Relaxed structures from a DFT study of Sc on Zn's site at the inversion domain boundary of the type IDB* on (10-10) in ZnO (P63mc)

They can include metastable forms and reference structures, such as a clean host or a free molecule. Learned potentials proposed many of the starting structures, and made any amorphous part.

A guest at one site (O144ScZn143, charge +1), relaxed in r2SCAN:
288
Lattice="9.7068 0 0 0 10.4233 0 0 0 33.7427" pbc="T T T"
Zn 3.267 10.375 0.819
Zn 9.674 10.375 0.819
O 3.244 3.189 0.864
O 6.47 3.193 0.871
O 9.697 3.189 0.864
Zn 3.247 5.17 0.857
Zn 6.471 5.173 0.861
Zn 9.694 5.17 0.857
O 0.006 8.405 0.883
O 3.228 8.405 0.883
O 6.47 8.413 0.878
Zn 6.471 10.389 0.861
O 1.617 0.585 1.787
O 4.845 0.581 1.819
O 8.097 0.581 1.819
Zn 1.617 2.606 1.754
Zn 4.859 2.565 1.793
Zn 8.082 2.565 1.793
O 1.617 5.764 1.819
O 4.853 5.798 1.81
O 8.088 5.798 1.81
Zn 1.617 7.725 1.77
Zn 4.857 7.772 1.795
Zn 8.084 7.773 1.795
O 1.617 3.113 3.672
O 4.86 3.19 3.667
O 8.081 3.19 3.667
Zn 1.618 5.121 3.679
Zn 4.863 5.172 3.672
Zn 8.079 5.172 3.672
O 1.617 8.412 3.673
O 4.844 8.403 3.675
O 8.098 8.404 3.675
Sc 1.618 10.412 3.681
Zn 4.898 10.374 3.678
Zn 8.045 10.375 3.678
O 3.256 0.591 4.627
O 6.472 0.598 4.628
O 9.687 0.592 4.628
Zn 3.271 2.609 4.63
Zn 6.471 2.577 4.617
Zn 9.671 2.61 4.63
O 0.008 5.768 4.606
O 3.227 5.769 4.606
O 6.471 5.803 4.61
Zn 3.259 7.726 4.618
Zn 9.683 7.725 4.618
Zn 6.471 7.773 4.606
O 3.238 3.21 6.482
O 6.471 3.22 6.472
O 9.704 3.21 6.483
Zn 0 5.194 6.515
Zn 3.236 5.194 6.515
Zn 6.472 5.201 6.502
O 0.003 8.424 6.455
O 3.233 8.424 6.454
O 6.471 8.428 6.463
Zn 6.472 10.404 6.519
Zn 3.258 10.397 6.56
Zn 9.686 10.397 6.56
O 1.619 0.59 7.395
O 4.863 0.601 7.416
O 8.081 0.601 7.416
Zn 1.618 2.626 7.407
Zn 4.863 2.634 7.414
Zn 8.08 2.634 7.414
O 1.618 5.804 7.402
O 4.853 5.806 7.4
O 8.09 5.806 7.4
Zn 1.618 7.83 7.397
Zn 4.857 7.832 7.395
Zn 8.086 7.832 7.395
O 1.619 7.887 9.347
O 4.853 7.886 9.347
O 8.091 7.886 9.347
Zn 1.619 0.646 9.393
Zn 4.858 0.651 9.404
Zn 8.087 0.651 9.404
O 1.619 2.668 9.356
O 4.855 2.675 9.363
O 8.089 2.675 9.363
Zn 1.619 5.859 9.388
Zn 4.854 5.858 9.386
Zn 8.09 5.858 9.386
O 0.002 0.04 10.281
O 3.236 0.04 10.281
O 6.472 0.038 10.29
Zn 0.002 3.276 10.285
Zn 3.235 3.276 10.285
Zn 6.472 3.279 10.291
O 0.001 5.254 10.279
O 3.237 5.254 10.28
O 6.472 5.257 10.28
Zn 0.001 8.483 10.279
Zn 3.237 8.483 10.279
Zn 6.472 8.482 10.277
O 0.002 2.647 12.145
O 3.236 2.647 12.145
O 6.472 2.647 12.149
O 0.001 7.859 12.14
O 3.237 7.859 12.14
O 6.472 7.86 12.141
Zn 0.002 0.673 12.168
Zn 3.236 0.673 12.169
Zn 6.473 0.673 12.174
Zn 0.001 5.885 12.166
Zn 3.237 5.885 12.166
Zn 6.473 5.886 12.168
O 1.619 0.037 13.078
O 4.853 0.037 13.079
O 8.092 0.037 13.079
Zn 1.619 3.272 13.089
Zn 4.853 3.272 13.09
Zn 8.091 3.272 13.09
O 1.619 5.25 13.076
O 4.855 5.25 13.077
O 8.091 5.25 13.077
Zn 1.619 8.482 13.086
Zn 4.855 8.482 13.086
Zn 8.09 8.482 13.086
O 1.619 2.64 14.946
O 4.854 2.64 14.947
O 8.091 2.64 14.947
O 1.619 7.852 14.944
O 4.855 7.852 14.944
O 8.09 7.852 14.944
Zn 1.619 0.662 14.957
Zn 4.854 0.663 14.958
Zn 8.091 0.663 14.958
Zn 1.619 5.874 14.956
Zn 4.855 5.874 14.956
Zn 8.09 5.875 14.956
O 0.002 0.032 15.879
O 3.237 0.032 15.879
O 6.473 0.033 15.878
Zn 0.002 3.267 15.887
Zn 3.237 3.267 15.887
Zn 6.473 3.267 15.886
O 0.001 5.245 15.878
O 3.237 5.245 15.878
O 6.473 5.245 15.878
Zn 0.001 8.478 15.885
Zn 3.237 8.478 15.885
Zn 6.473 8.478 15.885
O 0.001 2.638 17.748
O 3.237 2.638 17.748
O 6.472 2.638 17.748
O 0.001 7.85 17.747
O 3.237 7.85 17.747
O 6.472 7.85 17.746
Zn 0.001 0.66 17.752
Zn 3.237 0.66 17.752
Zn 6.472 0.66 17.752
Zn 0.001 5.872 17.752
Zn 3.237 5.872 17.752
Zn 6.472 5.872 17.751
O 1.619 0.033 18.68
O 4.855 0.033 18.68
O 8.09 0.033 18.68
Zn 1.619 3.267 18.682
Zn 4.855 3.267 18.682
Zn 8.09 3.267 18.682
O 1.619 5.245 18.679
O 4.855 5.245 18.679
O 8.09 5.245 18.679
Zn 1.619 8.479 18.681
Zn 4.855 8.479 18.681
Zn 8.09 8.479 18.681
Zn 1.618 0.663 20.549
Zn 4.854 0.663 20.549
Zn 8.09 0.663 20.549
O 1.619 2.641 20.549
O 4.854 2.641 20.549
O 8.09 2.641 20.549
Zn 1.618 5.875 20.549
Zn 4.854 5.875 20.549
Zn 8.09 5.875 20.549
O 1.619 7.853 20.549
O 4.854 7.853 20.549
O 8.09 7.853 20.549
O 0.001 0.038 21.48
O 3.236 0.038 21.48
O 6.472 0.038 21.48
Zn 0.001 3.276 21.472
Zn 3.236 3.276 21.472
Zn 6.472 3.276 21.472
O 0.001 5.25 21.48
O 3.236 5.25 21.48
O 6.472 5.25 21.48
Zn 0.001 8.487 21.472
Zn 3.236 8.487 21.472
Zn 6.472 8.487 21.472
O 0 2.644 23.346
O 3.236 2.644 23.346
O 6.472 2.644 23.346
O 0 7.856 23.347
O 3.236 7.856 23.347
O 6.472 7.856 23.346
Zn 0 0.664 23.352
Zn 3.236 0.664 23.352
Zn 6.471 0.664 23.352
Zn 0 5.876 23.352
Zn 3.236 5.876 23.352
Zn 6.471 5.876 23.352
Zn 1.618 3.248 24.25
Zn 4.854 3.248 24.249
Zn 8.089 3.248 24.249
O 1.618 0.063 24.268
O 4.853 0.063 24.267
O 8.089 0.063 24.267
O 1.618 5.275 24.268
O 4.854 5.276 24.268
O 8.089 5.276 24.268
Zn 1.618 8.458 24.251
Zn 4.854 8.458 24.251
Zn 8.089 8.458 24.251
Zn 1.617 0.03 26.228
Zn 4.852 0.03 26.227
Zn 8.088 0.03 26.227
O 1.617 3.213 26.225
O 4.852 3.213 26.225
O 8.089 3.213 26.225
Zn 1.617 5.242 26.229
Zn 4.852 5.242 26.229
Zn 8.088 5.242 26.229
O 1.617 8.424 26.227
O 4.853 8.424 26.227
O 8.088 8.424 26.227
O 3.235 0.627 27.149
O 6.47 0.627 27.147
O 9.706 0.627 27.149
Zn -0.001 2.607 27.123
Zn 3.235 2.607 27.123
Zn 6.47 2.608 27.121
Zn -0.001 7.818 27.126
Zn 3.235 7.819 27.126
Zn 6.47 7.819 27.125
O -0.001 5.839 27.151
O 3.235 5.839 27.151
O 6.47 5.839 27.15
O 3.235 3.222 29.014
O 6.47 3.223 29.011
O 9.705 3.222 29.014
Zn 3.235 5.196 29.008
Zn 6.47 5.197 29.007
Zn 9.705 5.196 29.008
O 3.235 8.432 29.018
O 6.47 8.432 29.018
O 9.706 8.432 29.018
Zn 3.236 10.406 29.004
Zn 6.47 10.406 29.001
Zn 9.705 10.406 29.004
O 1.617 0.613 29.942
O 4.854 0.613 29.944
O 8.087 0.613 29.944
Zn 1.617 2.592 29.924
Zn 4.854 2.592 29.924
Zn 8.086 2.592 29.924
O 1.617 5.824 29.949
O 4.852 5.825 29.949
O 8.088 5.825 29.949
Zn 1.617 7.801 29.93
Zn 4.853 7.802 29.932
Zn 8.088 7.802 29.931
O 1.617 3.209 31.813
O 4.856 3.211 31.81
O 8.085 3.211 31.81
Zn 1.617 5.187 31.8
Zn 4.855 5.189 31.8
Zn 8.086 5.189 31.8
O 1.617 8.419 31.821
O 4.852 8.422 31.821
O 8.088 8.422 31.821
Zn 1.617 10.395 31.787
Zn 4.86 10.398 31.791
Zn 8.08 10.398 31.791
O 3.235 0.6 32.737
O 9.705 0.601 32.737
Zn 3.238 2.58 32.715
Zn 6.47 2.579 32.728
Zn 9.702 2.58 32.715
Zn 3.236 7.784 32.729
Zn 6.47 7.788 32.735
Zn 9.704 7.784 32.729
O 6.47 0.6 32.755
O -0.001 5.809 32.753
O 3.234 5.809 32.753
O 6.47 5.811 32.753

A guest at one site (O144ScZn143, charge +1), relaxed in r2SCAN:
288
Lattice="9.7068 0 0 0 10.4233 0 0 0 33.7427" pbc="T T T"
Zn 3.271 5.21 0.848
Zn 9.67 5.211 0.849
O 3.255 3.189 0.857
O 6.47 3.196 0.856
O 9.685 3.188 0.857
Zn 6.47 5.178 0.862
O 0.008 8.366 0.878
O 3.226 8.367 0.878
O 6.47 8.4 0.873
Zn 3.258 10.327 0.86
Zn 9.683 10.327 0.86
Zn 6.47 10.374 0.87
O 1.617 0.591 1.811
O 4.844 0.58 1.808
O 8.097 0.58 1.809
Zn 8.043 2.549 1.81
Sc 1.617 2.59 1.808
Zn 4.896 2.55 1.809
O 1.617 5.711 1.813
O 4.859 5.791 1.816
O 8.081 5.791 1.816
Zn 1.617 7.719 1.809
Zn 4.862 7.772 1.815
Zn 8.078 7.772 1.814
O 1.617 3.193 3.701
O 4.844 3.19 3.664
O 8.097 3.19 3.665
Zn 1.617 5.215 3.734
Zn 4.859 5.174 3.693
Zn 8.083 5.174 3.693
O 1.617 8.373 3.664
O 4.853 8.407 3.673
O 8.088 8.407 3.674
Zn 1.617 10.335 3.717
Zn 4.857 10.382 3.692
Zn 8.084 10.382 3.692
O 0.006 0.592 4.601
O 3.228 0.592 4.601
O 6.47 0.601 4.606
Zn 6.471 2.573 4.616
O 3.244 5.801 4.621
O 6.471 5.804 4.612
O 9.697 5.8 4.62
Zn 3.247 7.778 4.621
Zn 6.47 7.78 4.617
Zn 9.694 7.778 4.621
Zn 3.267 2.559 4.661
Zn 9.674 2.558 4.661
O 3.236 3.226 6.484
O 6.471 3.225 6.464
O 9.705 3.226 6.484
Zn 3.239 5.208 6.524
Zn 6.471 5.208 6.51
Zn 9.702 5.208 6.524
O 0 8.433 6.469
O 3.235 8.433 6.469
O 6.471 8.436 6.468
Zn 3.236 10.412 6.512
Zn 6.471 10.416 6.505
Zn 9.705 10.412 6.512
O 1.617 0.602 7.398
O 4.853 0.604 7.397
O 8.088 0.604 7.397
Zn 1.618 2.631 7.412
Zn 4.862 2.634 7.409
Zn 8.08 2.634 7.409
O 1.617 5.813 7.405
O 4.857 5.815 7.407
O 8.085 5.815 7.407
Zn 1.617 7.843 7.402
Zn 4.855 7.845 7.402
Zn 8.086 7.845 7.401
Zn 1.617 0.644 9.385
Zn 4.853 0.645 9.383
Zn 8.089 0.645 9.383
O 1.617 2.672 9.361
O 4.854 2.673 9.359
O 8.087 2.673 9.359
Zn 1.617 5.861 9.389
Zn 4.854 5.862 9.39
Zn 8.087 5.862 9.389
O 1.617 7.887 9.355
O 4.853 7.888 9.355
O 8.089 7.888 9.355
O -0.001 0.043 10.279
O 3.236 0.043 10.279
O 6.471 0.043 10.279
Zn 3.236 3.275 10.283
Zn 6.471 3.276 10.285
Zn 9.705 3.275 10.283
O -0.001 5.255 10.282
O 3.236 5.255 10.281
O 6.471 5.255 10.284
Zn 0 8.487 10.28
Zn 3.235 8.487 10.28
Zn 6.471 8.487 10.281
O 0 2.649 12.146
O 3.236 2.649 12.146
O 6.471 2.648 12.147
O 0 7.86 12.144
O 3.236 7.86 12.144
O 6.471 7.861 12.144
Zn 0 0.674 12.163
Zn 3.236 0.674 12.163
Zn 6.471 0.674 12.163
Zn 0 5.886 12.165
Zn 3.236 5.886 12.165
Zn 6.471 5.887 12.167
O 1.618 0.04 13.076
O 4.853 0.039 13.077
O 8.089 0.039 13.077
Zn 1.618 3.273 13.085
Zn 4.853 3.273 13.087
Zn 8.089 3.273 13.087
O 1.618 5.251 13.078
O 4.853 5.251 13.079
O 8.089 5.251 13.079
Zn 1.618 8.485 13.085
Zn 4.853 8.485 13.085
Zn 8.089 8.485 13.085
O 1.618 2.642 14.946
O 4.854 2.642 14.947
O 8.089 2.642 14.947
O 1.618 7.854 14.945
O 4.854 7.854 14.945
O 8.089 7.854 14.946
Zn 1.618 0.664 14.953
Zn 4.854 0.664 14.953
Zn 8.089 0.664 14.953
Zn 1.618 5.876 14.954
Zn 4.853 5.876 14.955
Zn 8.089 5.877 14.955
O 0 0.035 15.878
O 3.236 0.035 15.878
O 6.471 0.035 15.878
Zn 0 3.269 15.883
Zn 3.236 3.269 15.883
Zn 6.471 3.269 15.883
O 0 5.247 15.879
O 3.236 5.247 15.879
O 6.471 5.247 15.879
Zn 0 8.481 15.883
Zn 3.236 8.481 15.883
Zn 6.471 8.481 15.883
Zn 0 0.663 17.749
Zn 3.236 0.663 17.749
Zn 6.472 0.663 17.749
O 0 2.641 17.748
O 3.236 2.64 17.748
O 6.472 2.64 17.748
Zn 0 5.875 17.749
Zn 3.236 5.875 17.749
Zn 6.472 5.875 17.749
O 0 7.852 17.747
O 3.236 7.852 17.747
O 6.472 7.852 17.747
O 1.618 0.036 18.68
O 4.854 0.036 18.68
O 8.089 0.036 18.68
Zn 1.618 3.27 18.678
Zn 4.854 3.27 18.678
Zn 8.089 3.27 18.679
O 1.618 5.247 18.68
O 4.854 5.247 18.68
O 8.089 5.247 18.68
Zn 1.618 8.482 18.678
Zn 4.854 8.482 18.678
Zn 8.089 8.482 18.679
Zn 1.618 0.666 20.547
Zn 4.854 0.666 20.547
Zn 8.089 0.666 20.547
O 1.618 2.644 20.548
O 4.854 2.644 20.549
O 8.089 2.644 20.549
Zn 1.618 5.878 20.546
Zn 4.854 5.878 20.546
Zn 8.089 5.878 20.546
O 1.618 7.856 20.549
O 4.854 7.856 20.549
O 8.089 7.856 20.549
O 0 0.042 21.481
O 3.236 0.042 21.481
O 6.471 0.042 21.482
Zn 0 3.279 21.468
Zn 3.236 3.279 21.468
Zn 6.471 3.279 21.468
O 0 5.253 21.48
O 3.236 5.253 21.48
O 6.471 5.253 21.48
Zn 0 8.491 21.469
Zn 3.236 8.491 21.469
Zn 6.471 8.491 21.469
O 0.001 2.647 23.345
O 3.235 2.647 23.345
O 6.471 2.647 23.345
Zn 0 5.88 23.349
Zn 3.235 5.88 23.349
Zn 6.471 5.88 23.349
O 0 7.86 23.346
O 3.236 7.86 23.346
O 6.471 7.86 23.346
Zn 0 0.667 23.351
Zn 3.236 0.667 23.351
Zn 6.471 0.667 23.351
Zn 1.618 3.251 24.246
Zn 4.853 3.251 24.245
Zn 8.09 3.251 24.244
Zn 1.618 8.463 24.248
Zn 4.853 8.463 24.247
Zn 8.089 8.463 24.247
O 1.618 0.068 24.271
O 4.853 0.068 24.271
O 8.089 0.068 24.271
O 1.618 5.278 24.267
O 4.853 5.278 24.267
O 8.089 5.278 24.266
Zn 1.618 0.03 26.229
Zn 4.853 0.03 26.229
Zn 8.089 0.03 26.229
O 1.618 3.212 26.224
O 4.851 3.212 26.223
O 8.091 3.212 26.223
Zn 1.618 5.242 26.225
Zn 4.852 5.243 26.224
Zn 8.09 5.243 26.224
O 1.618 8.424 26.226
O 4.853 8.424 26.226
O 8.089 8.424 26.226
Zn 0.001 2.605 27.118
Zn 3.235 2.605 27.118
Zn 6.471 2.604 27.111
O 0 5.837 27.149
O 3.235 5.837 27.15
O 6.471 5.838 27.146
Zn 0 7.817 27.121
Zn 3.235 7.817 27.121
Zn 6.471 7.818 27.12
O 0 0.625 27.155
O 3.235 0.625 27.156
O 6.471 0.625 27.154
O 0.001 3.215 29.015
O 3.234 3.215 29.016
O 6.471 3.218 29.006
Zn 3.236 5.19 29.002
Zn 6.471 5.192 28.997
Zn 9.706 5.19 29.001
O 0 8.426 29.016
O 3.234 8.427 29.016
O 6.471 8.428 29.015
Zn 0 10.4 29.008
Zn 3.234 10.4 29.008
Zn 6.471 10.401 29.008
Zn 1.617 2.582 29.921
Zn 4.857 2.581 29.911
Zn 8.085 2.581 29.911
O 1.617 5.813 29.947
O 4.854 5.818 29.942
O 8.088 5.818 29.942
Zn 1.617 7.792 29.925
Zn 4.854 7.797 29.926
Zn 8.088 7.797 29.926
O 1.617 0.605 29.956
O 4.852 0.604 29.954
O 8.09 0.604 29.954
O 1.617 3.191 31.825
O 4.861 3.203 31.802
O 8.08 3.203 31.802
Zn 1.617 5.173 31.793
Zn 4.862 5.183 31.789
Zn 8.079 5.183 31.789
O 1.617 8.408 31.815
O 4.852 8.41 31.816
O 8.089 8.41 31.816
Zn 1.617 10.381 31.801
Zn 4.856 10.385 31.802
Zn 8.085 10.385 31.802
Zn 3.258 2.553 32.682
Zn 6.471 2.562 32.721
Zn 9.683 2.554 32.683
O 3.237 5.794 32.739
O 6.471 5.803 32.749
O 9.704 5.793 32.739
Zn 3.236 7.775 32.723
Zn 6.471 7.782 32.735
Zn 9.706 7.774 32.723
O 0.002 0.584 32.765
O 3.232 0.584 32.765
O 6.471 0.588 32.756

A guest at one site (O144ScZn143, charge +1), relaxed in r2SCAN:
288
Lattice="9.7068 0 0 0 10.4233 0 0 0 33.7427" pbc="T T T"
O 0 3.101 0.87
O 3.243 3.18 0.866
O 6.465 3.18 0.866
Zn 0 5.109 0.874
Zn 3.246 5.162 0.868
Zn 6.461 5.162 0.868
O 0 8.403 0.872
O 3.227 8.392 0.874
O 6.48 8.392 0.874
Sc 0 10.402 0.875
Zn 3.28 10.363 0.873
Zn 6.427 10.363 0.873
O 1.639 0.58 1.825
O 4.854 0.587 1.826
O 8.069 0.58 1.825
Zn 1.654 2.601 1.834
Zn 4.854 2.569 1.821
Zn 8.054 2.601 1.834
O 1.61 5.757 1.805
O 4.854 5.791 1.809
O 8.098 5.757 1.805
Zn 1.642 7.717 1.823
Zn 8.066 7.717 1.823
Zn 4.854 7.764 1.813
O 1.62 3.189 3.687
O 4.854 3.199 3.676
O 8.088 3.189 3.687
Zn 1.619 5.171 3.705
Zn 4.854 5.178 3.693
Zn 8.089 5.171 3.705
O 1.615 8.404 3.66
O 4.854 8.407 3.669
O 8.092 8.404 3.66
Zn 1.641 10.374 3.745
Zn 4.854 10.382 3.708
Zn 8.066 10.374 3.746
O 0 0.589 4.6
O 3.244 0.601 4.624
O 6.463 0.601 4.624
Zn 0 2.568 4.628
Zn 3.245 2.578 4.632
Zn 6.462 2.578 4.632
O 0 5.806 4.609
O 3.235 5.808 4.608
O 6.472 5.808 4.608
Zn 0 7.776 4.619
Zn 3.239 7.78 4.617
Zn 6.468 7.779 4.617
O 0 3.223 6.473
O 3.237 3.228 6.479
O 6.47 3.228 6.479
Zn 0 5.204 6.51
Zn 3.236 5.208 6.509
Zn 6.471 5.208 6.509
O 0 8.438 6.464
O 3.235 8.437 6.465
O 6.473 8.437 6.466
Zn 0 10.417 6.515
Zn 3.24 10.416 6.525
Zn 6.468 10.416 6.525
O 1.617 0.605 7.401
O 4.854 0.606 7.411
O 8.091 0.605 7.401
Zn 1.619 2.636 7.405
Zn 4.854 2.637 7.41
Zn 8.089 2.636 7.405
O 1.617 5.815 7.399
O 4.854 5.817 7.4
O 8.09 5.815 7.399
Zn 1.617 7.844 7.397
Zn 4.854 7.845 7.397
Zn 8.09 7.844 7.397
Zn 1.618 0.649 9.386
Zn 8.09 0.649 9.386
Zn 4.854 0.651 9.393
O 1.618 2.675 9.358
O 4.854 2.677 9.363
O 8.089 2.675 9.358
Zn 1.618 5.861 9.382
Zn 4.854 5.861 9.383
Zn 8.09 5.861 9.382
O 1.618 7.888 9.351
O 4.854 7.889 9.352
O 8.09 7.888 9.351
O 0 0.044 10.281
O 3.234 0.044 10.282
O 6.473 0.044 10.282
Zn 0 3.278 10.281
Zn 3.235 3.279 10.282
Zn 6.473 3.279 10.282
O 0 5.257 10.279
O 3.236 5.258 10.279
O 6.472 5.258 10.279
Zn 0 8.488 10.277
Zn 3.236 8.488 10.277
Zn 6.472 8.488 10.277
O 0 2.65 12.145
O 3.236 2.65 12.146
O 6.472 2.65 12.146
O 0 7.862 12.142
O 3.236 7.862 12.142
O 6.472 7.862 12.142
Zn 0 0.676 12.162
Zn 3.235 0.676 12.164
Zn 6.472 0.676 12.164
Zn 0 5.888 12.161
Zn 3.236 5.888 12.162
Zn 6.472 5.888 12.162
O 1.618 0.04 13.078
O 4.854 0.041 13.077
O 8.09 0.04 13.078
Zn 1.618 3.274 13.084
Zn 4.854 3.274 13.084
Zn 8.09 3.274 13.084
O 1.618 5.253 13.076
O 4.854 5.253 13.076
O 8.089 5.253 13.076
Zn 1.618 8.485 13.082
Zn 4.854 8.486 13.082
Zn 8.089 8.485 13.082
O 1.618 2.643 14.946
O 4.854 2.643 14.945
O 8.089 2.643 14.946
O 1.618 7.855 14.944
O 4.854 7.855 14.944
O 8.089 7.855 14.944
Zn 1.618 0.666 14.952
Zn 4.854 0.666 14.952
Zn 8.09 0.666 14.952
Zn 1.618 5.877 14.951
Zn 4.854 5.877 14.951
Zn 8.089 5.877 14.951
O 0 0.036 15.878
O 3.236 0.036 15.878
O 6.472 0.036 15.878
Zn 0 3.27 15.881
Zn 3.236 3.27 15.881
Zn 6.472 3.27 15.881
O 0 5.248 15.877
O 3.236 5.248 15.877
O 6.472 5.248 15.877
Zn 0 8.481 15.88
Zn 3.236 8.481 15.88
Zn 6.472 8.481 15.88
Zn 0 0.664 17.746
Zn 3.236 0.664 17.746
Zn 6.472 0.664 17.746
O 0 2.642 17.746
O 3.236 2.642 17.746
O 6.472 2.642 17.746
Zn 0 5.876 17.746
Zn 3.236 5.876 17.746
Zn 6.472 5.876 17.746
O 0 7.853 17.746
O 3.236 7.853 17.746
O 6.472 7.853 17.746
O 1.618 0.037 18.678
O 4.854 0.037 18.678
O 8.089 0.037 18.678
Zn 1.618 3.271 18.675
Zn 4.854 3.271 18.675
Zn 8.089 3.271 18.675
O 1.618 5.249 18.679
O 4.854 5.249 18.679
O 8.089 5.249 18.679
Zn 1.618 8.483 18.676
Zn 4.854 8.483 18.676
Zn 8.089 8.483 18.676
Zn 1.618 0.668 20.543
Zn 4.854 0.668 20.543
Zn 8.09 0.668 20.543
O 1.618 2.646 20.547
O 4.854 2.646 20.547
O 8.09 2.646 20.547
Zn 1.618 5.879 20.544
Zn 4.854 5.879 20.544
Zn 8.089 5.879 20.543
O 1.618 7.858 20.548
O 4.854 7.858 20.548
O 8.089 7.858 20.548
O 0 0.043 21.479
O 3.236 0.044 21.478
O 6.472 0.043 21.478
Zn 0 3.281 21.465
Zn 3.236 3.281 21.464
Zn 6.472 3.281 21.464
O 0 5.255 21.48
O 3.236 5.255 21.479
O 6.472 5.255 21.479
Zn 0 8.492 21.466
Zn 3.236 8.493 21.466
Zn 6.472 8.493 21.466
Zn 0 0.67 23.347
Zn 3.236 0.67 23.346
Zn 6.472 0.67 23.346
O 0 2.65 23.344
O 3.236 2.65 23.343
O 6.472 2.65 23.343
Zn 0 5.882 23.347
Zn 3.235 5.882 23.347
Zn 6.472 5.882 23.347
O 0 7.861 23.345
O 3.236 7.862 23.345
O 6.472 7.861 23.345
Zn 1.618 3.255 24.242
Zn 4.854 3.256 24.24
Zn 8.089 3.255 24.242
Zn 1.618 8.464 24.245
Zn 4.854 8.463 24.244
Zn 8.089 8.464 24.245
O 1.618 0.068 24.266
O 4.854 0.068 24.264
O 8.089 0.068 24.266
O 1.618 5.282 24.268
O 4.854 5.283 24.267
O 8.089 5.282 24.268
Zn 1.619 0.032 26.221
Zn 4.854 0.032 26.219
Zn 8.088 0.032 26.221
O 1.618 3.214 26.222
O 4.854 3.215 26.219
O 8.089 3.214 26.222
Zn 1.618 5.244 26.225
Zn 4.854 5.245 26.224
Zn 8.089 5.244 26.225
O 1.618 8.426 26.226
O 4.854 8.426 26.225
O 8.089 8.426 26.226
O 0 0.627 27.145
O 3.237 0.627 27.147
O 6.47 0.626 27.147
Zn 0 2.607 27.112
Zn 3.237 2.607 27.112
Zn 6.47 2.607 27.112
Zn 0 7.816 27.118
Zn 3.236 7.817 27.119
Zn 6.471 7.817 27.119
O 0 5.837 27.152
O 3.236 5.838 27.152
O 6.471 5.838 27.152
O 0 3.212 29.011
O 3.239 3.214 29.009
O 6.468 3.214 29.008
Zn 0 5.186 29.003
Zn 3.238 5.188 29.003
Zn 6.469 5.188 29.003
O 0 8.422 29.019
O 3.236 8.424 29.019
O 6.471 8.424 29.019
Zn 0 10.394 28.99
Zn 3.244 10.397 28.994
Zn 6.463 10.397 28.993
O 1.619 0.601 29.934
O 8.088 0.601 29.934
Zn 1.622 2.582 29.91
Zn 4.854 2.58 29.923
Zn 8.085 2.582 29.91
Zn 1.619 7.785 29.924
Zn 4.854 7.789 29.931
Zn 8.088 7.785 29.924
O 4.854 0.6 29.953
O 1.618 5.81 29.951
O 4.854 5.812 29.951
O 8.089 5.81 29.951
O 1.627 3.184 31.804
O 4.854 3.188 31.812
O 8.08 3.184 31.804
Zn 1.63 5.165 31.798
Zn 4.854 5.167 31.801
Zn 8.077 5.165 31.798
O 1.611 8.4 31.824
O 4.854 8.409 31.819
O 8.096 8.4 31.824
Zn 1.651 10.37 31.758
Zn 4.854 10.384 31.801
Zn 8.057 10.37 31.758
O 0 0.578 32.725
Zn 0 2.6 32.694
Zn 3.242 2.559 32.734
Zn 6.465 2.559 32.734
Zn 0 7.719 32.711
Zn 3.241 7.766 32.736
Zn 6.467 7.767 32.736
O 3.228 0.575 32.759
O 6.48 0.575 32.759
O 0 5.758 32.76
O 3.237 5.792 32.751
O 6.471 5.792 32.751
